Relaxed structures: P4/mmm NbRu(101) on Fm-3m TaN(100)

2 cells of NbRu(101) on 3 of TaN(100), with [010] along [011]; the film is strained by +2.1% and +2.1% in the plane and −2.7% along its normal. The learned potential PET-MAD placed the film on the substrate, for up to three pairs of terminations. DFT then relaxed up to 6 Å on each side of the interface, with the rest of the substrate held and the rest of the film rigid, and the same atoms of each slab alone.

The strained slab of P4/mmm NbRu(101) alone (12 Nb and 12 Ru atoms), relaxed in r2SCAN+rVV10:
24
Lattice="3.1032 0 0 0 9.3095 0 0 0 25.6" pbc="T T F"
Nb 1.317 1.029 7.274
Nb 1.317 5.688 7.274
Ru 2.869 3.412 7.474
Ru 2.869 8.067 7.475
Ru 2.868 1.099 9.36
Ru 2.868 5.753 9.361
Nb 1.317 3.352 9.526
Nb 1.317 8.008 9.53
Nb 1.316 0.535 11.608
Nb 1.316 5.189 11.608
Ru 2.868 2.795 11.846
Ru 2.868 7.447 11.847
Ru 2.868 0.453 13.905
Nb 1.316 2.78 13.905
Ru 2.868 5.108 13.905
Nb 1.316 7.435 13.905
Nb 1.318 0.395 16.119
Nb 1.318 5.05 16.119
Ru 2.866 2.711 16.165
Ru 2.866 7.365 16.165
Ru 2.875 0.372 18.137
Ru 2.875 5.026 18.137
Nb 1.318 2.724 18.335
Nb 1.318 7.378 18.335
